Relaxed point defects in PdSe2 (C2/c)

Each is one defect in a periodic cell, named by the atoms that it adds and removes. Nearby atoms may have rearranged, and its site needn't be the most stable one. Unless it was free, the lattice is the bulk crystal's, which may come from another functional.

One interstitial Na atom (NaPd16Se32, charge +1), relaxed in r2SCAN:
49
Lattice="3.8408 -8.3652 -5.5055 -3.8408 -8.3652 5.5055 -10.9517 0 0.003" pbc="T T T"
Na -8.069 -10.281 -4.123
Se -4.548 -6.909 -3.087
Se 0.965 -4.863 -3.095
Se -4.524 -11.093 -3.032
Se 0.843 -8.952 -3.033
Pd -0.795 -11.476 -2.764
Pd -6.143 -9.25 -2.685
Pd -0.85 -7.244 -2.72
Pd -6.322 -5.208 -2.738
Se -2.547 -9.756 -2.452
Se -8.025 -7.602 -2.434
Se -2.619 -5.563 -2.441
Se -8.087 -12.138 -2.32
Se -0.936 -3.766 -0.441
Se -0.987 -15.968 -0.33
Se -6.39 -13.927 -0.323
Se -0.974 -11.832 -0.321
Se -6.465 -9.78 -0.292
Se -0.973 -7.669 -0.276
Se -6.453 -5.58 -0.293
Se -6.471 -1.402 -0.313
Pd -2.882 -0.884 -0.073
Pd -8.166 -15.608 -0.035
Pd -2.712 -13.581 -0.028
Pd -2.728 -9.398 0.006
Pd -8.197 -7.32 0.016
Pd -2.77 -5.326 0.006
Pd -8.239 -3.114 0.01
Pd -8.224 -11.54 0.051
Se -4.481 -15.284 0.34
Se -10.008 -13.226 0.341
Se -4.49 -11.111 0.288
Se -9.96 -9.053 0.304
Se -4.543 -7.007 0.282
Se -9.891 -4.969 0.287
Se -4.506 -2.725 0.289
Se -9.865 -0.58 0.287
Se -8.394 -11.125 2.477
Se -2.913 -9.038 2.46
Se -8.327 -7.002 2.47
Se -2.99 -4.965 2.467
Pd -4.648 -11.542 2.698
Pd -10.143 -9.406 2.748
Pd -4.672 -7.313 2.733
Pd -10.097 -5.336 2.742
Se -6.403 -9.772 3.035
Se -11.878 -7.662 3.023
Se -6.414 -5.574 3.026
Se -11.903 -11.835 3.06

One interstitial Na atom (NaPd16Se32, charge -1), relaxed in r2SCAN:
49
Lattice="3.8408 -8.3652 -5.5055 -3.8408 -8.3652 5.5055 -10.9517 0 0.003" pbc="T T T"
Se -4.547 -11.093 -3.072
Se 0.958 -9.036 -3.085
Se -4.552 -6.94 -3.038
Se 0.911 -4.832 -3.009
Pd -6.327 -9.385 -2.755
Pd -0.81 -7.329 -2.78
Pd -6.302 -5.214 -2.756
Pd -0.871 -11.396 -2.722
Se -7.992 -11.782 -2.465
Se -2.632 -9.713 -2.451
Se -8.062 -7.638 -2.455
Se -2.576 -5.558 -2.478
Se -0.963 -7.926 -0.422
Se -0.995 -15.98 -0.307
Se -6.501 -13.927 -0.29
Se -1.017 -11.819 -0.281
Se -6.491 -9.715 -0.305
Se -6.472 -5.606 -0.309
Se -1.13 -3.366 -0.328
Se -6.446 -1.299 -0.32
Pd -2.944 -5.053 -0.076
Pd -8.228 -15.695 0.029
Pd -2.74 -13.568 0.024
Pd -8.182 -11.499 0.005
Pd -2.789 -9.483 0.007
Pd -8.248 -7.306 0.018
Pd -8.14 -3.044 -0.024
Pd -2.699 -1.018 -0.03
Se -4.453 -15.324 0.31
Se -9.941 -13.231 0.301
Se -4.52 -11.192 0.292
Se -9.873 -9.172 0.282
Se -4.464 -6.967 0.293
Se -9.692 -4.85 0.3
Se -4.501 -2.687 0.333
Se -9.975 -0.689 0.321
Na -0.923 -5.971 1.303
Se -8.344 -11.153 2.471
Se -2.979 -9.128 2.475
Se -8.346 -6.952 2.511
Se -3.009 -4.751 2.472
Pd -4.702 -11.457 2.747
Pd -10.111 -9.467 2.736
Pd -4.634 -7.293 2.756
Pd -9.938 -5.095 2.823
Se -11.88 -11.826 3.028
Se -6.423 -9.711 2.993
Se -11.931 -7.865 3.134
Se -6.391 -5.571 3.063
